Relaxed surfaces of Ba2GeO4 (Pna21)

Miller indices refer to the conventional cell with roughly a = 15.3 Å, b = 6.0 Å, c = 10.5 Å. A slab's termination, or an adsorbate's site, needn't be the most stable one. Unless it was free, the lattice is the bulk crystal's, which may come from another functional.

A (410) slab (64 Ba, 32 Ge and 128 O atoms), relaxed in r2SCAN with the first 94 atoms held:
224
Lattice="10.4474 0 0 0 28.4567 0 0 0 29.4658" pbc="T T F"
O 5.142 1.386 12.175
Ba 2.348 15.558 12.275
Ba 1.252 22.704 12.25
Ba 2.348 1.168 12.377
Ba 1.252 8.246 12.395
O 5.142 15.281 12.385
O 8.909 22.34 12.41
Ge 0.052 4.873 12.549
Ge 3.57 11.987 12.55
Ge 0.052 19.207 12.483
Ge 3.57 26.321 12.483
O 2.846 10.386 12.719
O 0.634 17.548 12.667
Ba 3.554 19.503 12.847
O 1.143 3.542 12.897
Ba 10.434 12.368 12.867
O 2.664 24.87 12.863
Ba 3.554 5.074 12.973
Ba 10.434 26.443 12.964
Ba 8.778 16.22 13.282
Ba 5.211 23.307 13.292
Ba 8.778 1.792 13.408
Ba 5.211 8.926 13.388
O 6.366 17.752 13.358
O 7.887 24.881 13.392
O 8.07 10.909 13.536
O 5.857 3.746 13.588
Ge 8.794 9.307 13.706
Ge 5.275 16.421 13.706
Ge 5.275 2.088 13.772
Ge 8.794 23.43 13.773
O 3.685 27.41 13.845
O 10.366 6.013 13.871
Ba 6.476 13.049 13.86
Ba 7.571 20.127 13.878
Ba 7.571 5.736 13.98
Ba 6.476 27.047 14.005
O 3.685 12.748 14.119
O 10.366 19.908 14.08
O 3.709 17.096 14.205
O 0.634 0.665 14.343
O 2.846 22.075 14.321
O 10.389 23.977 14.334
O 10.389 9.579 14.441
O 3.709 2.248 14.596
O 2.664 7.866 14.614
O 1.143 15.005 14.642
O 6.366 1.201 14.823
O 7.887 8.339 14.851
O 8.933 13.958 14.87
O 5.165 6.627 15.025
O 5.857 15.541 15.123
O 5.165 20.686 15.132
O 8.07 22.587 15.145
O 8.909 3.458 15.347
O 8.933 27.567 15.261
O 5.142 24.754 15.385
Ba 2.348 10.47 15.485
Ba 1.252 17.616 15.461
Ba 1.252 3.157 15.606
O 5.142 10.193 15.595
O 8.909 17.252 15.621
Ba 2.348 24.536 15.588
Ge 0.052 14.118 15.693
Ge 3.57 21.233 15.693
Ge 3.57 6.898 15.76
Ge 0.052 28.241 15.76
O 2.846 5.297 15.93
O 0.634 12.46 15.878
Ba 10.434 7.28 16.078
Ba 3.554 14.414 16.058
O 2.664 19.782 16.074
O 1.143 26.911 16.108
Ba 10.434 21.355 16.174
Ba 3.554 28.443 16.184
Ba 8.778 11.131 16.493
Ba 5.211 18.219 16.502
Ba 5.211 3.837 16.599
O 6.366 12.663 16.568
O 7.887 19.792 16.603
Ba 8.778 25.16 16.619
O 8.07 5.82 16.747
O 5.857 27.114 16.798
Ge 8.794 4.219 16.916
Ge 5.275 11.333 16.917
Ge 8.794 18.341 16.983
Ge 5.275 25.456 16.983
O 10.366 0.924 17.081
Ba 6.476 7.96 17.07
Ba 7.571 15.038 17.089
O 3.685 22.322 17.056
Ba 7.571 0.648 17.191
Ba 6.476 21.958 17.216
O 10.366 14.82 17.291
O 2.054 3.724 8.357
O 1.515 10.842 8.382
O 2.159 18.023 8.425
O 1.461 25.156 8.41
O 9.509 14.659 8.849
O 4.841 2.237 8.867
O 4.538 7.476 8.898
O 9.186 9.38 8.871
O 4.91 16.505 8.901
O 9.125 23.695 8.87
Ba 2.422 6.128 9.201
Ba 1.153 13.256 9.23
Ba 2.565 20.39 9.222
O 5.27 20.449 9.234
Ba 1.013 27.51 9.188
Ge 3.251 2.835 9.289
Ge 0.32 9.967 9.326
Ge 3.307 17.036 9.322
Ge 0.301 24.154 9.283
O 8.768 27.423 9.292
O 1.228 22.678 9.61
O 2.341 15.581 9.698
Ba 0.043 17.065 9.701
O 2.318 1.404 9.794
O 1.247 8.519 9.841
Ba 3.552 9.889 9.782
Ba 3.497 24.384 9.873
Ba 0.064 2.917 9.962
Ba 5.282 0.085 10.105
Ba 8.844 7.171 10.092
Ba 8.58 21.51 10.11
Ba 5.272 14.258 10.17
O 7.952 1.633 10.284
O 6.234 23.045 10.334
Ge 8.746 14.59 10.41
Ge 5.288 7.335 10.462
Ge 8.699 0.083 10.615
Ba 6.285 18.107 10.556
Ge 5.332 21.554 10.565
Ba 7.769 25.188 10.603
Ba 6.289 3.566 10.711
O 3.584 3.954 10.661
Ba 7.723 10.741 10.691
O 10.43 11.093 10.686
O 7.96 16.145 10.67
O 6.507 6.131 10.827
O 5.974 8.918 10.806
O 3.576 17.956 10.845
O 0.094 25.055 10.841
O 7.638 13.325 10.889
O 0.583 5.699 11.067
O 3.715 22.083 11.091
O 2.872 27.123 11.055
O 10.337 0.495 11.207
O 2.639 12.965 11.415
O 10.154 14.58 11.531
O 1.208 20.099 11.492
O 3.882 7.23 11.582
O 8.977 19.114 11.564
O 5.162 11.758 11.807
O 5.142 25.768 11.838
O 5.961 20.675 11.954
O 7.928 27.73 11.974
O 8.94 4.165 12.063
O 8.928 8.52 12.152
O 3.704 7.686 17.313
O 3.717 12.041 17.402
O 2.705 16.932 17.491
O 0.738 23.987 17.511
O 10.366 18.894 17.628
O 10.386 4.447 17.659
O 4.931 1.626 17.935
O 9.106 8.976 17.883
O 3.753 25.548 17.902
O 6.431 24.563 17.974
O 7.863 3.241 18.051
O 5.114 15.711 18.259
O 5.807 10.506 18.399
O 8.096 17.54 18.411
O 8.939 22.58 18.375
O 2.414 2.881 18.576
O 1.283 10.074 18.639
O 5.317 19.608 18.625
O 8.8 26.706 18.621
O 0.75 7.287 18.66
O 2.736 0.061 18.795
O 5.206 5.113 18.78
Ba 2.499 5.465 18.774
O 8.807 12.252 18.805
Ba 1.066 12.64 18.755
Ge 3.475 16.123 18.85
Ba 2.545 19.474 18.863
Ge 0.108 23.109 18.901
Ba 1.062 26.555 18.91
Ge 0.064 8.87 19.004
Ge 3.523 1.616 19.056
O 1.01 21.617 19.132
O 2.729 14.572 19.182
Ba 0.049 1.947 19.296
Ba 3.62 9.035 19.373
Ba 0.058 16.121 19.361
Ba 3.357 23.153 19.356
Ba 5.287 13.289 19.503
O 6.471 7.687 19.625
Ba 8.72 20.279 19.593
Ba 8.776 6.317 19.684
O 7.541 14.802 19.672
O 7.565 0.625 19.767
Ba 5.266 27.597 19.765
O 6.452 21.984 19.856
Ge 5.544 6.239 20.14
Ge 8.531 27.627 20.143
Ba 6.377 2.95 20.235
Ge 8.475 13.371 20.176
O 3.544 17.24 20.174
Ge 5.525 20.508 20.183
O 0.047 24.213 20.232
Ba 7.788 24.273 20.244
Ba 7.646 10.078 20.264
Ba 6.237 17.152 20.278
O 4.285 1.547 20.617
O 3.963 6.826 20.594
O 9.762 8.73 20.568
O 10.065 13.969 20.599
O 3.901 20.967 20.595
O 10.134 28.157 20.565
O 7.383 26.639 21.04
O 6.739 5.364 21.084
O 7.278 12.482 21.109
O 6.685 19.506 21.056

A (013) slab (64 Ba, 32 Ge and 128 O atoms), relaxed in r2SCAN with the first 96 atoms held:
224
Lattice="15.1849 0 0 0 20.8554 0 0 0 28.0133" pbc="T T F"
Ba 1.901 8.355 11.917
Ba 5.692 18.782 11.917
Ba 9.493 8.59 12.053
Ba 13.284 19.018 12.053
O 13.34 1.146 12.24
O 11.891 10.141 12.236
O 9.437 11.574 12.24
O 10.886 20.568 12.236
Ba 0.698 1.204 12.352
Ge 4.022 1.196 12.422
Ba 8.29 1.361 12.443
O 5.748 1.486 12.437
Ba 3.104 4.613 12.411
O 0.226 6.345 12.385
Ge 3.57 11.623 12.422
Ba 6.894 11.631 12.352
Ba 14.487 11.788 12.443
O 1.845 11.914 12.437
Ba 4.488 15.041 12.411
O 7.366 16.773 12.385
Ge 11.615 1.304 12.484
O 13.225 4.428 12.455
Ge 14.959 4.653 12.453
Ge 7.366 4.762 12.516
Ba 10.697 4.818 12.53
Ge 11.163 11.731 12.484
O 9.552 14.855 12.455
Ge 7.818 15.081 12.453
Ge 0.226 15.189 12.516
Ba 12.081 15.246 12.53
O 8.077 6.375 12.613
O 14.7 16.803 12.613
O 5.633 4.872 12.713
O 3.986 9.942 12.709
O 1.96 15.3 12.713
O 3.607 20.37 12.709
Ba 5.693 7.841 12.885
Ba 1.899 18.268 12.885
Ba 13.285 8.007 12.981
Ba 9.492 18.434 12.981
O 3.293 2.203 13.678
O 4.299 12.631 13.678
O 8.133 3.822 13.815
O 14.644 14.25 13.815
O 0.541 3.995 13.915
O 3.24 6.925 13.928
O 7.052 14.423 13.915
O 4.352 17.352 13.928
O 7.819 9.186 14.029
O 14.958 19.613 14.029
O 11.199 1.892 14.085
O 0.485 8.973 14.116
O 11.578 12.319 14.085
O 7.108 19.401 14.116
O 10.832 7.559 14.295
O 11.945 17.986 14.295
Ba 5.692 3.134 14.931
Ba 1.901 13.562 14.931
Ba 13.284 3.37 15.067
Ba 9.493 13.797 15.067
O 10.886 4.92 15.25
O 13.34 6.353 15.254
O 11.891 15.348 15.25
O 9.437 16.781 15.254
O 7.366 1.125 15.399
Ba 0.698 6.411 15.366
Ge 4.022 6.403 15.436
Ba 3.104 9.821 15.425
O 0.226 11.552 15.399
Ge 3.57 16.831 15.436
Ba 6.894 16.839 15.366
Ba 4.488 20.248 15.425
Ge 11.615 6.511 15.498
Ba 8.29 6.568 15.457
O 5.748 6.694 15.451
O 13.225 9.635 15.469
Ge 14.959 9.86 15.467
Ge 7.366 9.969 15.53
Ba 10.697 10.025 15.544
Ge 11.163 16.939 15.498
Ba 14.487 16.995 15.457
O 1.845 17.121 15.451
O 9.552 20.063 15.469
Ge 7.818 20.288 15.467
Ge 0.226 20.397 15.53
Ba 12.081 20.453 15.544
O 14.7 1.154 15.627
O 8.077 11.582 15.627
O 3.607 4.722 15.723
O 5.633 10.079 15.727
O 3.986 15.15 15.723
O 1.96 20.507 15.727
Ba 1.899 2.62 15.899
Ba 5.693 13.048 15.899
Ba 9.492 2.786 15.995
Ba 13.285 13.214 15.995
O 6.974 9.193 8.145
O 0.618 19.621 8.145
O 4.62 7.095 8.181
O 14.625 9.176 8.169
O 2.972 17.522 8.181
O 8.152 19.604 8.169
O 12.169 7.336 8.384
O 10.608 17.764 8.384
Ba 1.961 3.296 9.116
O 1.91 5.993 9.103
O 9.498 6.023 9.083
Ba 7.097 6.871 9.085
Ba 14.649 6.869 9.148
Ba 5.631 13.723 9.116
O 5.682 16.42 9.103
O 13.279 16.451 9.083
Ba 0.496 17.299 9.085
Ba 8.128 17.296 9.148
Ba 9.568 3.413 9.219
Ba 13.21 13.84 9.219
Ge 3.65 6.22 9.326
Ba 4.487 9.487 9.296
Ge 3.943 16.648 9.326
Ba 3.105 19.915 9.296
O 11.893 4.656 9.403
Ge 11.216 6.3 9.398
Ba 12.099 9.62 9.43
Ge 0.186 10.077 9.443
Ge 7.803 10.087 9.385
O 10.885 15.084 9.403
Ge 11.562 16.728 9.398
Ba 10.678 20.048 9.43
Ge 7.407 20.505 9.443
Ge 14.974 20.514 9.385
O 0.398 1.312 9.522
O 9.553 10.111 9.485
O 7.194 11.74 9.522
O 13.225 20.539 9.485
O 8.103 1.279 9.598
O 4.208 4.549 9.603
O 1.942 10.197 9.558
O 14.674 11.707 9.598
O 3.384 14.977 9.603
O 5.651 20.624 9.558
Ba 5.75 2.556 10.009
Ba 1.842 12.984 10.009
Ba 13.332 2.703 10.115
Ba 9.446 13.131 10.115
O 3.966 7.179 10.807
O 7.108 9.227 10.845
O 3.626 17.607 10.807
O 0.485 19.655 10.845
O 3.301 1.771 10.891
O 14.739 9.175 10.88
O 4.292 12.199 10.891
O 8.038 19.603 10.88
O 7.823 3.929 11.017
O 11.412 7.042 11.02
O 14.954 14.356 11.017
O 11.365 17.469 11.02
O 0.47 3.739 11.102
O 7.122 14.167 11.102
O 10.863 2.353 11.251
O 11.915 12.781 11.251
O 3.304 7.415 16.705
O 4.289 17.842 16.705
O 8.102 8.997 16.835
O 14.675 19.425 16.835
O 4.291 1.776 16.93
O 7.44 4.109 16.943
O 0.488 9.166 16.941
O 3.301 12.204 16.93
O 0.152 14.537 16.943
O 7.104 19.594 16.941
O 0.014 4.108 16.995
O 11.169 7.215 17.049
O 7.579 14.536 16.995
O 11.609 17.642 17.049
O 11.851 2.169 17.209
O 10.926 12.596 17.209
Ba 5.609 8.472 17.816
Ba 1.984 18.899 17.816
Ba 13.24 8.587 17.932
Ba 9.538 19.015 17.932
O 10.865 9.953 18.293
O 11.913 20.381 18.293
Ge 3.589 1.034 18.448
O 9.453 0.982 18.364
O 1.835 1.059 18.394
O 3.4 9.804 18.428
O 13.324 11.41 18.364
Ge 4.003 11.462 18.448
O 5.758 11.486 18.394
O 4.193 20.232 18.428
Ba 6.857 1.59 18.481
Ba 14.499 1.637 18.526
Ge 7.72 4.891 18.535
O 7.134 6.568 18.473
O 14.698 6.576 18.457
Ba 0.735 12.018 18.481
Ba 8.279 12.065 18.526
Ge 15.057 15.319 18.535
O 0.458 16.996 18.473
O 8.079 17.004 18.457
Ge 11.199 1.132 18.554
Ge 0.184 4.933 18.57
Ge 11.579 11.56 18.554
Ge 7.408 15.361 18.57
Ba 4.281 4.296 18.651
Ba 3.311 14.724 18.651
O 9.456 5.102 18.793
Ba 1.813 7.828 18.76
Ba 9.423 7.794 18.773
O 13.321 15.53 18.793
Ba 13.354 18.222 18.773
Ba 5.779 18.255 18.76
O 1.897 5.219 18.909
O 5.696 15.647 18.909
Ba 11.875 4.29 19.142
Ba 10.902 14.718 19.142
O 4.415 1.998 19.629
O 6.761 3.898 19.582
O 14.407 3.932 19.623
O 3.177 12.426 19.629
O 0.831 14.326 19.582
O 8.37 14.359 19.623
O 11.918 1.927 19.916
O 10.86 12.355 19.916

A (101) slab (32 Ba, 16 Ge and 64 O atoms), relaxed in r2SCAN with the first 58 atoms held:
112
Lattice="6.0166 0 0 0 18.4318 0 0 0 33.015" pbc="T T F"
Ba 4.394 8.34 12.204
Ba 1.414 11.261 12.204
O 1.138 8.316 12.408
Ba 1.408 5.523 12.677
O 4.316 1.062 12.798
Ba 1.622 16.415 12.988
O 4.879 16.615 13.039
O 4.769 6.331 13.745
Ba 1.64 1.772 13.929
O 0.137 13.54 13.886
O 3.011 13.856 13.889
Ge 4.575 18.147 13.886
O 3.145 3.951 14.142
Ge 1.442 8.559 14.142
O 2.943 9.489 14.209
O 0.003 3.841 14.439
Ge 4.575 4.838 14.633
O 0.131 9.52 14.805
Ba 4.417 11.609 14.83
O 3.074 17.877 14.778
Ge 1.567 13.681 14.889
O 1.701 7.062 15.011
O 5.886 18.423 15.02
Ba 4.603 15.372 15.717
O 1.404 15.217 15.768
O 1.761 12.318 15.966
Ba 4.376 7.864 16.077
O 4.412 5.11 16.381
Ba 4.631 2.085 16.507
Ba 1.595 5.006 16.508
O 1.87 2.061 16.712
Ba 1.6 17.7 16.981
O 4.709 13.239 17.102
Ba 1.386 10.16 17.292
O 4.146 10.36 17.342
O 4.256 0.076 18.048
O 2.871 7.285 18.189
O 6.014 7.601 18.193
Ge 4.45 11.892 18.189
Ba 1.368 13.948 18.232
Ge 1.566 2.304 18.445
O 5.88 16.128 18.446
O 0.065 3.234 18.512
O 3.005 16.018 18.743
Ge 4.45 17.014 18.936
O 2.877 3.265 19.109
Ba 4.608 5.354 19.134
O 5.951 11.622 19.082
Ge 1.442 7.426 19.193
O 1.308 0.807 19.314
O 3.139 12.168 19.324
Ba 4.422 9.117 20.02
O 1.604 8.962 20.072
O 1.247 6.063 20.27
Ba 4.649 1.609 20.381
O 4.613 17.287 20.685
Ba 4.394 14.261 20.811
Ba 1.414 17.183 20.812
O 1.669 14.328 8.012
Ba 4.338 14.762 8.136
Ba 1.475 11.795 8.541
O 4.984 7.443 8.672
O 3.851 4.586 8.788
Ba 1.406 3.914 8.859
O 4.367 12.486 9.098
Ge 4.47 6.039 9.545
O 2.987 1.456 9.712
O 0.077 1.673 9.663
Ba 1.295 7.986 9.692
Ge 1.455 14.842 9.704
O 5.958 15.709 9.892
O 2.921 10.207 10.022
O 5.971 10.289 10.016
Ge 4.427 11.101 10.22
O 2.929 15.668 10.201
O 5.978 5.534 10.413
Ba 4.654 18.045 10.513
Ge 1.518 1.435 10.641
O 1.291 13.336 10.639
O 3.209 6.458 10.752
Ba 4.435 3.218 11.314
O 1.609 3.018 11.504
O 1.291 0.083 11.726
Ba 4.629 14.162 11.827
O 4.429 11.515 11.948
O 1.145 14.069 21.098
O 4.281 6.999 21.34
Ba 1.469 11.391 21.26
O 4.773 4.088 21.533
Ba 1.58 3.917 21.716
O 2.995 1.464 22.324
Ge 4.596 5.646 22.431
O 4.314 12.198 22.394
Ba 1.653 7.482 22.567
Ge 1.282 14.436 22.838
O 5.892 9.861 22.912
O 2.793 15.34 22.941
O 2.89 9.854 23.122
O 0.849 18.162 23.11
O 5.769 15.192 23.227
Ge 4.409 10.7 23.349
O 3.136 5.347 23.372
O 0.012 5.733 23.398
Ba 4.41 17.526 23.404
Ge 1.824 1.085 23.653
O 0.757 2.458 23.833
O 1.483 13.005 23.892
Ba 4.405 3.101 24.284
Ba 4.169 13.711 24.52
O 3.018 0.809 24.911
Ba 1.258 10.756 24.924
O 4.577 11.214 25.047

A (001) slab (16 Ba, 8 Ge and 32 O atoms), relaxed in r2SCAN with the first 28 atoms held:
56
Lattice="6.0166 0 0 0 15.1849 0 0 0 25.1519" pbc="T T F"
O 1.308 1.845 10.695
O 4.412 7.052 10.718
O 1.701 9.437 10.695
O 4.613 14.644 10.718
Ge 1.566 3.57 10.828
Ba 1.595 6.894 10.763
Ge 1.442 11.163 10.828
Ba 1.414 14.487 10.763
O 0.065 4.299 11.41
O 2.943 11.891 11.41
O 2.877 3.986 11.919
O 0.131 11.578 11.919
Ba 4.649 1.901 12.028
Ba 4.376 9.493 12.028
Ba 4.608 5.693 13.124
Ba 4.417 13.285 13.124
O 0.137 0.226 13.44
O 2.871 7.819 13.44
O 3.011 0.485 13.622
O 6.014 8.077 13.622
Ba 1.622 3.104 14.33
Ge 1.442 7.366 14.346
Ba 1.386 10.697 14.33
Ge 1.567 14.959 14.346
O 4.879 3.24 14.485
O 1.247 5.633 14.461
O 4.146 10.832 14.485
O 1.761 13.225 14.461
Ba 1.72 1.718 8.072
Ba 1.289 9.31 8.072
O 5.914 7.18 8.435
O 2.939 7.42 8.415
O 3.111 14.773 8.435
O 0.069 15.013 8.415
Ge 4.563 0.297 9.111
O 4.353 2.055 9.143
Ge 4.462 7.889 9.111
O 4.671 9.647 9.143
O 1.885 4.216 9.22
Ba 4.561 4.688 9.225
O 1.124 11.809 9.22
Ba 4.464 12.28 9.225
Ba 4.612 0.889 15.898
Ba 4.413 8.481 15.898
O 1.363 0.406 15.977
O 4.357 5.852 15.958
O 1.645 7.999 15.977
O 4.668 13.445 15.958
Ge 4.647 4.105 16.059
Ge 4.378 11.698 16.059
O 3.134 3.382 16.577
O 5.891 10.975 16.577
O 0.062 3.671 16.929
O 2.946 11.263 16.929
Ba 1.733 5.505 17.1
Ba 1.275 13.098 17.1

A (100) slab (16 Ba, 8 Ge and 32 O atoms), relaxed in r2SCAN with the first 24 atoms held:
56
Lattice="6.0166 0 0 0 10.4474 0 0 0 31.0998" pbc="T T F"
Ba 4.422 5.211 12.95
O 1.604 5.165 13.107
O 6.014 2.846 13.163
O 2.871 2.664 13.421
Ge 4.575 8.794 13.422
Ge 1.442 3.57 13.874
O 3.145 7.887 13.874
O 0.003 8.07 14.133
O 4.412 10.389 14.189
Ba 1.595 10.434 14.346
Ba 4.608 2.348 15.547
O 4.316 5.142 15.492
Ba 1.64 6.476 15.549
O 1.247 3.685 15.607
Ba 4.631 8.778 16.752
O 0.065 0.634 16.941
O 1.87 8.933 16.888
Ge 4.575 5.275 17.218
O 2.877 1.143 17.254
O 5.886 6.366 17.634
Ge 1.566 0.052 17.67
O 3.074 5.857 17.947
O 4.879 3.709 18
Ba 1.622 3.554 18.136
O 4.759 4.699 8.012
Ba 4.631 2.201 8.118
O 3.254 0.39 9.284
Ba 4.469 8.388 9.282
O 0.94 9.092 9.349
O 0.588 1.554 9.522
Ge 4.388 5.106 9.652
Ge 1.605 0.154 9.939
O 3.01 6.117 10.065
O 4.078 3.509 10.415
O 5.719 5.864 10.545
Ba 1.389 3.85 10.646
Ba 1.401 7.638 11.642
O 1.767 0.036 11.704
O 4.756 8.878 11.688
Ba 4.431 1.224 11.756
Ba 1.586 7.604 19.333
O 4.267 8.767 19.401
O 1.333 10.391 19.396
Ba 4.666 1.167 19.457
Ba 4.578 4.961 20.434
O 0.239 2.896 20.715
O 1.75 5.322 20.672
O 2.983 2.764 20.844
Ge 4.397 8.651 21.168
Ge 1.619 3.713 21.449
O 5.375 7.236 21.614
O 5.085 10.157 21.747
Ba 1.544 0.45 21.815
O 2.735 8.436 21.803
Ba 1.376 6.602 22.978
O 1.515 4.088 23.133

A (211) slab (48 Ba, 24 Ge and 96 O atoms), relaxed in r2SCAN with the first 61 atoms held:
168
Lattice="12.0561 0 0 -6.0508 18.4206 0 0 0 28.819" pbc="T T F"
Ba -0.784 5.261 12.198
Ba -0.615 11.582 12.154
Ba 8.321 2.256 12.323
Ba 8.884 8.302 12.357
O -0.535 14.623 12.353
O 8.291 5.608 12.525
Ba -0.265 17.418 12.494
O 2.594 3.346 12.757
O 5.265 15.192 12.781
O 2.49 6.212 12.902
Ba 5.334 6.5 12.859
Ba -3.81 15.622 12.988
O 5.34 12.305 13.124
O 2.302 16.727 13.404
O 4.17 9.155 13.483
O -2.486 18.329 13.631
O -0.897 7.324 13.685
Ge 2.397 4.713 13.83
Ge 5.337 13.861 13.919
Ba 7.954 11.757 14.025
O -5.249 18.006 14.006
O 6.976 9.201 14.065
O -1.858 10.072 14.113
Ge -0.628 14.295 14.086
O 9.593 0.737 14.2
Ba 4.816 2.414 14.219
Ge 8.363 5.024 14.175
O 9.826 4.021 14.281
O 0.948 9.513 14.279
O 0.673 13.133 14.424
O 7.014 3.934 14.507
Ge -0.652 8.836 14.532
Ba 2.856 11.429 14.505
O -2.127 13.477 14.478
O 6.83 0.503 14.636
Ba -0.243 2.125 14.642
Ge 2.288 17.985 14.621
O 0.898 4.64 14.734
Ge 5.376 9.208 14.787
O 6.801 14.123 14.893
Ge -3.74 18.357 14.876
O 3.698 4.814 15.036
O -0.432 15.787 14.976
O 3.989 13.943 15.056
O 8.365 6.325 15.343
O 2.325 1.524 15.614
Ba 2.411 7.49 15.669
O 5.131 7.707 15.687
Ba 5.296 16.584 15.838
O 5.131 10.541 15.895
O -3.449 17.064 16.027
Ba -1.076 5.681 16.177
O 2.579 17.376 16.241
O -0.897 8.536 16.256
Ba -0.694 11.608 16.367
Ba 1.791 14.758 16.371
Ba 8.269 2.309 16.496
Ba 8.439 8.631 16.452
Ba -0.732 17.725 16.621
Ba 5.881 5.351 16.655
O -3.538 11.671 16.651
Ba 2.874 8.412 8.129
O 1.732 17.9 8.138
O -1.545 8.814 8.246
Ba -0.346 11.02 8.415
Ba 9.011 1.647 8.498
O 5.584 6.134 8.633
O 5.413 9.069 8.641
Ba 7.985 9.603 8.836
O -3.36 18.279 8.829
O -3.736 15.254 8.941
Ba 5.177 0.205 8.961
O 2.184 10.498 9.121
O 0.855 7.427 9.443
O 11.324 1.237 9.495
O 6.899 12.049 9.546
O 6.902 2.8 9.613
Ge 5.469 7.564 9.574
O -2.249 12.041 9.638
Ge -0.8 8.035 9.656
Ge -3.667 16.812 9.706
Ge 2.165 17.198 9.685
O 4.009 2.558 9.794
Ba 7.874 5.297 9.915
Ba -1.262 14.622 9.864
Ba 5.817 14.551 9.889
O 0.777 12.768 10.043
O 3.553 16.149 9.996
O 3.742 12.776 10.231
O 0.647 3.756 10.338
Ba 2.875 4.91 10.256
Ge 2.272 11.855 10.253
O 0.729 16.352 10.262
O 9.802 3.528 10.391
O -1.94 6.925 10.388
Ge -0.705 2.654 10.48
O 3.93 7.593 10.483
Ge -3.746 12.174 10.57
O 8.499 0.223 10.712
Ge 5.489 2.918 10.656
O 6.812 7.789 10.716
O -0.581 9.418 10.795
O -2.22 16.847 10.804
O -5.006 16.894 10.873
Ba 2.13 1.234 11.179
Ba 5.209 10.654 11.167
O 5.421 4.496 11.43
O 8.199 10.647 11.485
O -3.694 13.466 11.725
Ba 1.841 8.561 11.803
Ba 2.329 14.674 11.819
Ba 4.793 17.807 11.81
O 5.671 1.641 11.871
O 2.147 11.21 11.913
O -0.629 2.085 12.167
Ba -3.152 14.565 16.671
O 2.044 12.209 17.037
Ba 5.323 12.75 17.125
O 11.417 0.365 17.155
O 5.217 2.925 17.195
Ba 2.485 3.417 17.173
O -0.874 3.302 17.283
O 2.307 9.34 17.481
O 1.111 6.111 17.867
O -0.82 13.63 18.04
Ge 11.325 1.771 18.172
O 8.115 4.356 18.235
Ba 4.884 8.921 18.174
Ge 2.308 10.942 18.198
O 6.678 15.104 18.211
O 3.789 15.067 18.306
Ge -3.595 11.24 18.364
O 0.556 16.175 18.358
O 6.944 1.144 18.55
O 3.993 6.386 18.462
Ba -4.263 18.069 18.515
O 4.011 0.812 18.561
Ge 5.336 1.918 18.64
O 7.226 7.152 18.575
Ba 0.029 8.52 18.736
O 7.133 10.14 18.699
Ba 2.819 17.681 18.744
O -2.193 10.178 18.795
O 3.835 11.331 18.991
O 0.761 2.038 19.069
Ge 2.357 6.289 19.143
Ge -0.578 15.077 19.096
O 9.912 1.742 19.233
Ge 8.269 5.816 19.158
O 9.883 6.578 19.246
Ge 5.253 15.447 19.246
O -2.23 15.706 19.263
O 0.996 11.013 19.389
O -3.511 12.522 19.548
Ba -0.157 4.391 19.71
O 5.368 17.082 19.769
O 2.362 4.709 19.951
O 5.461 2.903 20.111
Ba 2.789 13.459 20.133
O 1.9 7.547 20.226
Ba 8.359 8.604 20.288
Ba -0.955 12.161 20.258
Ba 7.99 2.777 20.38
O 5.279 14.251 20.544
O 0.172 14.358 20.546
Ba -4.152 14.631 20.536
Ba 4.876 5.149 20.626
O 7.655 5.477 20.79
